Relaxed structures from a DFT study of Ti substituting for Rh at the Σ3 (112)[1-10] symmetric tilt grain boundary in CsCl-type RhAl

They can include metastable forms and reference structures, such as a clean host or a free molecule. Learned potentials proposed many of the starting structures, and made any amorphous part.

A periodic cell (Al96Rh95Ti), relaxed in r2SCAN with the first 24 atoms held:
192
Lattice="8.4246 5.159 0 -8.4246 5.159 0 0 0 29.5467" pbc="T T T"
Rh -2.107 2.631 0
Rh 2.106 2.631 0
Al -6.319 5.204 0
Al -2.106 5.204 0
Al 2.106 5.204 0
Al 6.318 5.204 0
Rh -2.106 7.79 0
Rh 2.106 7.79 0
Al 0 1.769 1.339
Al -4.212 6.928 1.339
Al 0 6.928 1.339
Al 4.212 6.928 1.339
Rh -4.213 4.329 1.374
Rh 0 4.329 1.374
Rh 4.213 4.329 1.374
Rh 0 9.488 1.374
Al 0 1.769 28.207
Rh -4.213 4.329 28.173
Rh 0 4.329 28.173
Rh 4.213 4.329 28.173
Al -4.212 6.928 28.207
Al 0 6.928 28.207
Al 4.212 6.928 28.207
Rh 0 9.488 28.173
Al -2.105 3.461 2.479
Al 2.107 3.461 2.479
Rh -6.318 6.055 2.509
Rh -2.105 6.055 2.509
Rh 2.107 6.054 2.509
Rh 6.319 6.055 2.509
Al -2.105 8.62 2.479
Al 2.107 8.62 2.479
Al 0.002 0.02 3.724
Al -4.21 5.179 3.725
Al 0.003 5.179 3.724
Al 4.215 5.179 3.725
Rh -4.211 2.593 3.773
Rh 0.001 2.594 3.773
Rh 4.214 2.593 3.773
Rh 0.002 7.753 3.773
Al -2.104 1.73 4.941
Al 2.109 1.731 4.942
Al -2.104 6.889 4.942
Al 2.109 6.889 4.941
Rh -6.316 4.315 4.951
Rh -2.103 4.315 4.951
Rh 2.109 4.314 4.952
Rh 6.321 4.314 4.952
Rh 0.004 0.867 6.171
Al -4.208 3.451 6.166
Al 0.004 3.453 6.171
Al 4.216 3.451 6.17
Rh -4.208 6.026 6.174
Rh 0.004 6.025 6.171
Rh 4.216 6.023 6.173
Al 0.004 8.612 6.171
Rh -2.101 2.587 7.381
Rh 2.112 2.588 7.385
Al -6.314 5.167 7.379
Al -2.1 5.166 7.379
Al 2.111 5.166 7.381
Al 6.325 5.166 7.381
Rh -2.101 7.746 7.385
Rh 2.112 7.746 7.381
Al 0.005 1.721 8.59
Rh -4.206 4.307 8.584
Rh 0.004 4.309 8.593
Rh 4.219 4.301 8.597
Al -4.206 6.885 8.604
Al 0.008 6.88 8.59
Al 4.219 6.878 8.588
Rh 0.008 9.467 8.592
Al -2.104 3.447 9.828
Al 2.119 3.442 9.823
Rh -6.313 6.017 9.809
Rh -2.097 6.017 9.81
Rh 2.115 6.017 9.81
Rh 6.324 6.016 9.81
Al -2.104 8.601 9.823
Al 2.119 8.607 9.828
Rh -4.204 2.579 10.983
Rh -0.011 2.587 10.986
Al -8.407 5.149 11.041
Al -4.204 5.149 11.015
Al -0.002 5.149 11.04
Al 4.22 5.149 11.027
Rh -4.205 7.713 11.047
Rh 0.028 7.746 10.986
Al 2.053 1.734 12.244
Al -2.034 6.892 12.242
Al -2.094 1.714 12.282
Rh -6.257 4.314 12.299
Rh -2.148 4.31 12.298
Rh 2.098 4.278 12.251
Rh 6.343 4.276 12.251
Al 2.112 6.875 12.282
Rh -0.005 0.833 13.387
Al -4.202 3.314 13.417
Al 0.003 3.389 13.427
Al 4.219 3.533 13.418
Rh 0.023 5.992 13.386
Rh 4.222 5.999 13.377
Al 0.016 8.548 13.427
Ti -4.201 6.052 13.654
Rh -2.085 2.514 14.777
Rh 2.139 2.493 14.754
Al -6.471 5.063 14.835
Al -1.933 5.06 14.834
Al 2.106 5.105 14.773
Al 6.339 5.103 14.773
Rh -2.121 7.649 14.752
Rh 2.11 7.674 14.777
Al -4.204 3.379 16.089
Al 0.012 3.388 16.128
Al 4.22 3.36 16.103
Rh -4.204 5.936 16.098
Rh 4.222 5.971 16.139
Al 0.006 8.546 16.128
Rh -0.013 0.844 16.171
Rh 0.03 6.005 16.171
Al -2.118 1.698 17.266
Al 2.115 1.7 17.256
Rh -6.299 4.273 17.299
Rh -2.11 4.273 17.299
Rh 2.115 4.254 17.281
Rh 6.325 4.253 17.281
Al -2.099 6.858 17.256
Al 2.135 6.857 17.266
Al -4.205 5.135 18.532
Al 0.011 5.141 18.512
Al 4.219 5.136 18.5
Rh -4.205 7.715 18.546
Rh 4.22 7.728 18.55
Al 0.003 10.3 18.512
Rh 0.001 2.57 18.555
Rh 0.013 7.729 18.556
Al -2.099 3.43 19.731
Al 2.114 3.432 19.721
Rh -6.313 6.01 19.735
Rh -2.098 6.009 19.734
Rh 2.115 6.006 19.733
Rh 6.322 6.006 19.733
Al -2.101 8.591 19.721
Al 2.112 8.589 19.731
Al 0.004 1.712 20.955
Rh -4.207 4.296 20.96
Rh 0.006 4.298 20.954
Rh 4.217 4.299 20.953
Al -4.207 6.874 20.954
Al 0.007 6.871 20.955
Al 4.218 6.87 20.952
Rh 0.005 9.457 20.954
Rh -2.102 2.579 22.166
Rh 2.11 2.58 22.163
Al -6.316 5.159 22.166
Al -2.1 5.159 22.166
Al 2.111 5.158 22.165
Al 6.322 5.158 22.165
Rh -2.102 7.738 22.163
Rh 2.111 7.738 22.167
Rh 0.003 0.859 23.374
Al -4.209 3.445 23.38
Al 0.004 3.446 23.376
Al 4.216 3.446 23.375
Rh -4.209 6.018 23.374
Rh 0.004 6.018 23.374
Rh 4.216 6.018 23.375
Al 0.003 8.604 23.376
Al -2.104 1.725 24.606
Al 2.108 1.726 24.604
Rh -6.316 4.31 24.595
Rh -2.104 4.31 24.595
Rh 2.109 4.309 24.595
Rh 6.321 4.309 24.594
Al -2.104 6.884 24.604
Al 2.109 6.884 24.606
Al 0.002 0.017 25.822
Rh -4.211 2.59 25.774
Rh 0.001 2.59 25.773
Rh 4.214 2.59 25.773
Al -4.211 5.176 25.822
Al 0.002 5.175 25.822
Al 4.214 5.175 25.822
Rh 0.002 7.749 25.773
Rh -6.318 6.053 27.038
Rh -2.105 6.053 27.037
Rh 2.107 6.053 27.038
Rh 6.32 6.053 27.038
Al -2.106 3.46 27.068
Al 2.107 3.459 27.067
Al -2.105 8.619 27.067
Al 2.107 8.619 27.067

A periodic cell (Al96Rh95Ti), relaxed in r2SCAN with the first 24 atoms held:
192
Lattice="8.4246 5.159 0 -8.4246 5.159 0 0 0 29.5467" pbc="T T T"
Rh -2.107 2.631 0
Rh 2.106 2.631 0
Al -6.319 5.204 0
Al -2.106 5.204 0
Al 2.106 5.204 0
Al 6.318 5.204 0
Rh -2.106 7.79 0
Rh 2.106 7.79 0
Al 0 1.769 1.339
Al -4.212 6.928 1.339
Al 0 6.928 1.339
Al 4.212 6.928 1.339
Rh -4.213 4.329 1.374
Rh 0 4.329 1.374
Rh 4.213 4.329 1.374
Rh 0 9.488 1.374
Al 0 1.769 28.207
Rh -4.213 4.329 28.173
Rh 0 4.329 28.173
Rh 4.213 4.329 28.173
Al -4.212 6.928 28.207
Al 0 6.928 28.207
Al 4.212 6.928 28.207
Rh 0 9.488 28.173
Al -2.106 3.46 2.477
Al 2.107 3.461 2.479
Rh -6.318 6.054 2.508
Rh -2.105 6.054 2.507
Rh 2.107 6.054 2.508
Rh 6.32 6.054 2.508
Al -2.105 8.62 2.479
Al 2.107 8.62 2.479
Al 0.002 0.019 3.724
Al -4.211 5.178 3.723
Al 0.002 5.178 3.723
Al 4.214 5.178 3.724
Rh -4.211 2.591 3.772
Rh 0.001 2.592 3.772
Rh 4.213 2.592 3.772
Rh 0.002 7.751 3.772
Al -2.104 1.727 4.94
Al 2.108 1.729 4.94
Rh -2.104 4.312 4.947
Rh 6.321 4.313 4.949
Al -2.104 6.888 4.938
Al 2.109 6.887 4.94
Rh -6.316 4.313 4.951
Rh 2.109 4.313 4.951
Rh 0.004 0.862 6.172
Al -4.209 3.449 6.168
Al 0.004 3.449 6.168
Al 4.216 3.45 6.17
Rh -4.21 6.022 6.168
Rh 0.005 6.023 6.168
Rh 4.215 6.021 6.172
Al 0.003 8.609 6.17
Rh -2.102 2.581 7.378
Rh 2.111 2.584 7.38
Al -6.314 5.164 7.383
Al -2.101 5.158 7.364
Al 2.111 5.163 7.382
Al 6.323 5.161 7.379
Rh -2.102 7.743 7.374
Rh 2.111 7.743 7.379
Al 0.006 1.718 8.592
Rh -4.208 4.303 8.585
Rh 0.006 4.303 8.584
Rh 4.218 4.303 8.593
Al -4.21 6.877 8.589
Al 0.008 6.877 8.589
Al 4.217 6.877 8.592
Rh 0.005 9.462 8.593
Al -2.1 3.431 9.816
Al 2.111 3.441 9.822
Rh -6.312 6.015 9.811
Rh -2.1 6.002 9.778
Rh 2.112 6.016 9.811
Rh 6.325 6.013 9.808
Al -2.1 8.604 9.819
Al 2.115 8.6 9.822
Rh 0.009 2.575 10.987
Al -4.208 5.147 11.038
Al 0.01 5.147 11.037
Al 4.222 5.153 11.044
Rh -4.209 7.735 10.984
Rh 0.011 7.735 10.984
Rh 4.218 7.733 10.987
Al 0.004 10.313 11.044
Rh -2.099 4.249 12.244
Al -2.098 6.853 12.151
Al -2.098 1.694 12.283
Al 2.135 1.704 12.301
Rh -6.306 4.279 12.251
Rh 2.109 4.28 12.25
Rh 6.326 4.272 12.275
Al 2.093 6.863 12.301
Rh 0.027 0.856 13.397
Al -4.213 3.405 13.422
Al 0.017 3.404 13.422
Al 4.183 3.448 13.425
Rh -4.123 6.035 13.384
Rh -0.071 6.033 13.384
Rh 4.203 6.016 13.398
Al 0.043 8.604 13.426
Rh -2.097 2.473 14.773
Rh 2.091 2.568 14.773
Al -2.095 4.914 14.773
Al 6.33 5.091 14.774
Al -6.247 5.158 14.773
Al 2.052 5.158 14.773
Ti -2.102 7.504 14.772
Rh 2.14 7.728 14.773
Rh 0.026 0.857 16.149
Al -4.213 3.406 16.124
Al 0.017 3.405 16.124
Al 4.184 3.449 16.121
Rh 4.203 6.017 16.148
Al 0.042 8.606 16.121
Rh -4.124 6.036 16.162
Rh -0.071 6.034 16.163
Al 2.134 1.705 17.246
Al 2.093 6.864 17.246
Al -2.098 1.695 17.264
Rh -2.099 4.25 17.302
Rh -6.306 4.28 17.295
Rh 2.108 4.281 17.296
Rh 6.326 4.273 17.273
Al -2.098 6.854 17.395
Al -4.209 5.148 18.508
Al 0.01 5.148 18.509
Al 4.222 5.154 18.502
Al 0.004 10.313 18.503
Rh -4.207 2.575 18.56
Rh 0.009 2.576 18.56
Rh -4.209 7.736 18.562
Rh 0.011 7.736 18.562
Al -2.1 3.432 19.73
Al 2.11 3.441 19.725
Rh -6.312 6.016 19.735
Rh 2.112 6.017 19.735
Rh 6.325 6.014 19.739
Al -2.1 8.605 19.727
Al 2.114 8.6 19.725
Rh -2.1 6.003 19.768
Al 0.006 1.718 20.955
Rh -4.208 4.303 20.962
Rh 0.006 4.303 20.962
Rh 4.218 4.304 20.953
Al -4.21 6.878 20.957
Al 0.008 6.878 20.958
Al 4.217 6.877 20.955
Rh 0.005 9.463 20.953
Rh -2.102 2.581 22.169
Rh 2.111 2.585 22.167
Al -6.314 5.164 22.164
Al -2.102 5.158 22.182
Al 2.111 5.164 22.164
Al 6.323 5.162 22.168
Rh -2.102 7.743 22.172
Rh 2.11 7.743 22.167
Rh 0.004 0.862 23.375
Al -4.209 3.449 23.379
Al 0.004 3.449 23.379
Al 4.216 3.45 23.377
Rh -4.21 6.023 23.378
Rh 0.005 6.023 23.379
Rh 4.215 6.021 23.375
Al 0.003 8.609 23.377
Al -2.104 1.727 24.607
Al 2.108 1.728 24.606
Rh -6.316 4.312 24.595
Rh -2.104 4.312 24.599
Rh 2.109 4.313 24.596
Rh 6.321 4.313 24.598
Al -2.104 6.888 24.608
Al 2.109 6.888 24.607
Al 0.002 0.019 25.822
Rh -4.211 2.592 25.774
Rh 0.001 2.592 25.774
Rh 4.213 2.593 25.774
Al -4.211 5.178 25.823
Al 0.003 5.178 25.824
Al 4.214 5.178 25.823
Rh 0.002 7.752 25.774
Rh -6.318 6.054 27.038
Rh -2.105 6.054 27.039
Rh 2.107 6.054 27.038
Rh 6.319 6.054 27.039
Al -2.105 3.46 27.069
Al 2.107 3.461 27.067
Al -2.105 8.62 27.068
Al 2.107 8.62 27.067

A periodic cell (Al96Rh95Ti), relaxed in r2SCAN with the first 24 atoms held:
192
Lattice="8.4246 5.159 0 -8.4246 5.159 0 0 0 29.5467" pbc="T T T"
Rh -2.107 2.631 0
Rh 2.106 2.631 0
Al -6.319 5.204 0
Al -2.106 5.204 0
Al 2.106 5.204 0
Al 6.318 5.204 0
Rh -2.106 7.79 0
Rh 2.106 7.79 0
Al 0 1.769 1.339
Al -4.212 6.928 1.339
Al 0 6.928 1.339
Al 4.212 6.928 1.339
Rh -4.213 4.329 1.374
Rh 0 4.329 1.374
Rh 4.213 4.329 1.374
Rh 0 9.488 1.374
Al 0 1.769 28.207
Rh -4.213 4.329 28.173
Rh 0 4.329 28.173
Rh 4.213 4.329 28.173
Al -4.212 6.928 28.207
Al 0 6.928 28.207
Al 4.212 6.928 28.207
Rh 0 9.488 28.173
Al -2.105 3.461 2.478
Al 2.107 3.461 2.478
Rh -6.317 6.055 2.507
Rh -2.105 6.055 2.507
Rh 2.107 6.055 2.507
Rh 6.32 6.055 2.507
Al -2.105 8.62 2.478
Al 2.107 8.62 2.477
Al 0.002 0.019 3.723
Al -4.21 5.178 3.723
Al 0.002 5.178 3.723
Al 4.215 5.178 3.723
Rh -4.211 2.592 3.771
Rh 0.002 2.592 3.772
Rh 4.213 2.592 3.771
Rh 0.002 7.751 3.771
Al -2.103 1.73 4.938
Al 2.109 1.729 4.94
Rh -6.316 4.313 4.947
Rh -2.103 4.314 4.949
Rh 2.109 4.313 4.948
Rh 6.322 4.314 4.948
Al -2.103 6.886 4.935
Al 2.109 6.887 4.94
Rh 0.004 0.864 6.169
Al 4.215 3.449 6.163
Al -4.209 3.451 6.168
Al 0.005 3.451 6.168
Rh -4.209 6.021 6.17
Rh 0.005 6.021 6.171
Rh 4.217 6.023 6.169
Al 0.006 8.607 6.162
Rh -2.1 2.587 7.376
Rh 2.111 2.583 7.379
Al -6.311 5.162 7.376
Al -2.101 5.163 7.38
Al 2.109 5.162 7.376
Al 6.324 5.169 7.38
Rh -2.101 7.74 7.37
Rh 2.112 7.742 7.378
Al 0 1.719 8.589
Rh -4.205 4.301 8.592
Rh 0.006 4.301 8.593
Rh 4.213 4.299 8.576
Al -4.198 6.878 8.597
Al 0 6.878 8.597
Al 4.225 6.878 8.589
Rh 0.012 9.458 8.575
Al -2.099 3.437 9.814
Al 2.121 3.432 9.824
Rh -6.294 6.019 9.801
Rh -2.099 6.01 9.811
Rh 2.096 6.018 9.801
Rh 6.325 5.999 9.822
Al -2.098 8.586 9.784
Al 2.106 8.591 9.823
Rh 0.022 2.58 10.994
Al -8.345 5.161 10.971
Al -4.212 5.155 11.042
Al 0.015 5.154 11.042
Al 4.149 5.163 10.974
Rh -0.017 7.749 11.013
Rh 4.204 7.741 10.994
Rh -4.177 7.752 11.015
Al 2.102 1.685 12.302
Al -2.1 1.854 12.253
Rh -6.311 4.259 12.266
Rh -2.098 4.301 12.257
Rh 2.114 4.257 12.265
Al -2.097 6.839 12.303
Al 2.126 6.844 12.301
Ti 6.329 4.389 12.351
Rh -0.084 0.763 13.353
Al -4.21 3.371 13.443
Al 0.012 3.369 13.443
Rh 4.307 5.927 13.355
Rh -4.219 5.962 13.407
Rh 0.025 5.96 13.408
Al 4.146 3.323 13.495
Al 0.083 8.478 13.493
Rh -2.098 2.543 14.776
Rh 2.098 2.522 14.799
Al -6.316 5.114 14.777
Al -2.096 5.119 14.781
Al 2.123 5.114 14.778
Rh -2.096 7.702 14.772
Rh 2.133 7.681 14.799
Al 6.325 5.122 14.945
Rh 0.018 0.833 16.148
Al -4.203 3.397 16.12
Al 0.006 3.396 16.119
Al 4.222 3.389 16.146
Rh 4.21 5.991 16.15
Al 0.006 8.548 16.145
Rh -4.194 5.995 16.163
Rh -0.001 5.995 16.163
Al -2.099 1.702 17.27
Al 2.118 1.699 17.27
Rh -6.308 4.267 17.296
Rh -2.099 4.259 17.291
Rh 2.111 4.267 17.296
Rh 6.326 4.263 17.329
Al -2.098 6.854 17.274
Al 2.109 6.858 17.271
Al -4.205 5.145 18.511
Al 0.006 5.145 18.511
Al 4.213 5.15 18.514
Al 0.013 10.309 18.513
Rh 0.007 2.573 18.557
Rh -4.205 7.731 18.568
Rh 0.006 7.731 18.568
Rh 4.219 7.732 18.558
Al -2.1 3.434 19.729
Al 2.111 3.437 19.73
Rh -6.312 6.012 19.739
Rh -2.1 6.006 19.739
Rh 2.112 6.012 19.74
Rh 6.324 6.011 19.743
Al -2.1 8.59 19.748
Al 2.113 8.596 19.73
Al 0.004 1.716 20.957
Rh -4.207 4.302 20.96
Rh 0.005 4.302 20.96
Rh 4.217 4.302 20.962
Al -4.207 6.873 20.962
Al 0.005 6.873 20.961
Al 4.218 6.875 20.957
Rh 0.006 9.461 20.961
Rh -2.102 2.583 22.17
Rh 2.11 2.582 22.169
Al -6.314 5.161 22.17
Al -2.102 5.16 22.17
Al 2.11 5.161 22.169
Al 6.322 5.162 22.171
Rh -2.102 7.739 22.173
Rh 2.111 7.741 22.169
Rh 0.004 0.862 23.378
Al -4.209 3.448 23.379
Al 0.003 3.448 23.379
Al 4.215 3.449 23.38
Rh -4.209 6.021 23.379
Rh 0.004 6.021 23.379
Rh 4.215 6.021 23.378
Al 0.004 8.608 23.38
Al -2.104 1.727 24.608
Al 2.108 1.727 24.608
Rh -6.316 4.311 24.598
Rh -2.104 4.312 24.599
Rh 2.108 4.311 24.598
Rh 6.321 4.312 24.599
Al -2.104 6.886 24.61
Al 2.109 6.886 24.608
Al 0.002 0.018 25.824
Rh -4.211 2.592 25.775
Rh 0.001 2.592 25.775
Rh 4.213 2.592 25.776
Al -4.21 5.177 25.824
Al 0.002 5.177 25.824
Al 4.214 5.177 25.824
Rh 0.002 7.751 25.776
Rh -6.318 6.054 27.039
Rh -2.105 6.054 27.04
Rh 2.107 6.054 27.039
Rh 6.319 6.054 27.04
Al -2.106 3.46 27.069
Al 2.107 3.461 27.069
Al -2.105 8.62 27.069
Al 2.107 8.62 27.069

A periodic cell (Al96Rh95Ti, net moment 1.3 μB), relaxed in r2SCAN with the first 24 atoms held:
192
Lattice="8.4246 5.159 0 -8.4246 5.159 0 0 0 29.5467" pbc="T T T"
Rh -2.107 2.631 0
Rh 2.106 2.631 0
Al -6.319 5.204 0
Al -2.106 5.204 0
Al 2.106 5.204 0
Al 6.318 5.204 0
Rh -2.106 7.79 0
Rh 2.106 7.79 0
Al 0 1.769 1.339
Al -4.212 6.928 1.339
Al 0 6.928 1.339
Al 4.212 6.928 1.339
Rh -4.213 4.329 1.374
Rh 0 4.329 1.374
Rh 4.213 4.329 1.374
Rh 0 9.488 1.374
Al 0 1.769 28.207
Rh -4.213 4.329 28.173
Rh 0 4.329 28.173
Rh 4.213 4.329 28.173
Al -4.212 6.928 28.207
Al 0 6.928 28.207
Al 4.212 6.928 28.207
Rh 0 9.488 28.173
Al -2.105 3.461 2.479
Al 2.107 3.461 2.479
Rh -6.318 6.054 2.509
Rh -2.105 6.054 2.509
Rh 2.107 6.054 2.509
Rh 6.319 6.054 2.509
Al -2.105 8.62 2.479
Al 2.107 8.62 2.479
Al 0.002 0.019 3.724
Al -4.21 5.178 3.725
Al 0.002 5.178 3.724
Al 4.214 5.178 3.724
Rh -4.211 2.592 3.772
Rh 0.001 2.592 3.773
Rh 4.214 2.592 3.773
Rh 0.002 7.751 3.773
Al -2.104 1.728 4.941
Al 2.109 1.729 4.941
Al -2.104 6.888 4.942
Al 2.109 6.888 4.941
Rh -6.316 4.313 4.951
Rh -2.103 4.313 4.951
Rh 2.109 4.312 4.952
Rh 6.321 4.312 4.952
Rh 0.004 0.864 6.171
Al -4.208 3.449 6.166
Al 0.004 3.45 6.171
Al 4.216 3.449 6.17
Rh -4.208 6.024 6.173
Rh 0.004 6.023 6.171
Rh 4.216 6.021 6.172
Al 0.004 8.609 6.171
Rh -2.101 2.584 7.381
Rh 2.112 2.585 7.383
Al -6.314 5.163 7.379
Al -2.1 5.163 7.379
Al 2.111 5.163 7.381
Al 6.324 5.163 7.381
Rh -2.102 7.743 7.384
Rh 2.111 7.743 7.381
Al 0.005 1.717 8.59
Rh -4.206 4.302 8.583
Rh 0.005 4.305 8.592
Rh 4.218 4.299 8.595
Al -4.206 6.881 8.601
Al 0.007 6.876 8.59
Al 4.218 6.874 8.588
Rh 0.008 9.463 8.592
Al -2.103 3.443 9.828
Al 2.119 3.438 9.823
Rh -6.313 6.013 9.808
Rh -2.098 6.013 9.809
Rh 2.115 6.013 9.81
Rh 6.324 6.013 9.81
Al -2.104 8.598 9.823
Al 2.117 8.602 9.828
Rh -0.007 2.58 10.986
Al -4.204 5.145 11.008
Al -0.002 5.144 11.041
Al 4.22 5.143 11.028
Rh -4.205 7.711 11.039
Rh 0.024 7.74 10.986
Rh 4.22 7.732 10.982
Al 0.017 10.303 11.041
Al 2.059 1.729 12.249
Al -2.041 6.887 12.248
Al -2.094 1.711 12.282
Rh -6.264 4.306 12.294
Rh -2.143 4.303 12.293
Rh 2.1 4.275 12.252
Rh 6.341 4.274 12.252
Al 2.112 6.87 12.283
Rh -0.004 0.832 13.388
Al -4.203 3.306 13.413
Al 0.003 3.387 13.427
Al 4.22 3.5 13.418
Rh 0.023 5.991 13.387
Rh 4.222 5.987 13.382
Al 0.015 8.546 13.427
Ti -4.202 6.019 13.641
Rh -2.089 2.517 14.777
Rh 2.125 2.505 14.762
Al -6.472 5.071 14.838
Al -1.932 5.069 14.837
Al 2.108 5.107 14.774
Al 6.337 5.106 14.773
Rh -2.105 7.662 14.762
Rh 2.114 7.676 14.777
Al -4.204 3.389 16.088
Al 0.012 3.391 16.128
Al 4.22 3.366 16.101
Rh -4.204 5.944 16.108
Rh 4.222 5.978 16.142
Al 0.006 8.55 16.128
Rh -0.015 0.846 16.173
Rh 0.033 6.006 16.173
Al -2.119 1.703 17.267
Al 2.115 1.703 17.255
Rh -6.302 4.276 17.301
Rh -2.108 4.275 17.3
Rh 2.117 4.259 17.285
Rh 6.324 4.259 17.284
Al -2.099 6.862 17.255
Al 2.135 6.862 17.267
Al -4.205 5.141 18.529
Al 0.012 5.144 18.512
Al 4.219 5.141 18.501
Rh -4.205 7.721 18.548
Al 0.002 10.303 18.513
Rh 0.002 2.573 18.557
Rh 0.013 7.732 18.557
Rh 4.22 7.733 18.551
Al -2.099 3.434 19.731
Al 2.114 3.435 19.721
Rh -6.313 6.012 19.735
Rh -2.098 6.012 19.734
Rh 2.115 6.01 19.734
Rh 6.322 6.01 19.734
Al -2.101 8.594 19.721
Al 2.111 8.593 19.732
Al 0.004 1.715 20.955
Rh -4.207 4.3 20.961
Rh 0.006 4.301 20.955
Rh 4.217 4.302 20.954
Al -4.207 6.877 20.954
Al 0.007 6.873 20.955
Al 4.218 6.873 20.953
Rh 0.005 9.46 20.955
Rh -2.102 2.581 22.167
Rh 2.11 2.582 22.164
Al -6.316 5.162 22.166
Al -2.1 5.162 22.166
Al 2.112 5.161 22.165
Al 6.322 5.16 22.165
Rh -2.102 7.741 22.163
Rh 2.111 7.74 22.167
Rh 0.003 0.861 23.375
Al -4.209 3.447 23.38
Al 0.004 3.448 23.377
Al 4.216 3.448 23.376
Rh -4.209 6.021 23.374
Rh 0.004 6.02 23.375
Rh 4.216 6.021 23.375
Al 0.003 8.607 23.376
Al -2.104 1.727 24.606
Al 2.108 1.727 24.605
Rh -6.316 4.311 24.595
Rh -2.104 4.311 24.596
Rh 2.109 4.311 24.595
Rh 6.321 4.31 24.595
Al -2.104 6.886 24.604
Al 2.109 6.886 24.606
Al 0.002 0.018 25.822
Rh -4.211 2.591 25.775
Rh 0.001 2.591 25.774
Rh 4.214 2.591 25.773
Al -4.211 5.177 25.822
Al 0.002 5.176 25.822
Al 4.214 5.177 25.822
Rh 0.002 7.75 25.773
Rh -6.318 6.054 27.038
Rh -2.105 6.054 27.038
Rh 2.107 6.053 27.038
Rh 6.32 6.053 27.038
Al -2.106 3.46 27.068
Al 2.107 3.46 27.068
Al -2.105 8.619 27.067
Al 2.107 8.619 27.068
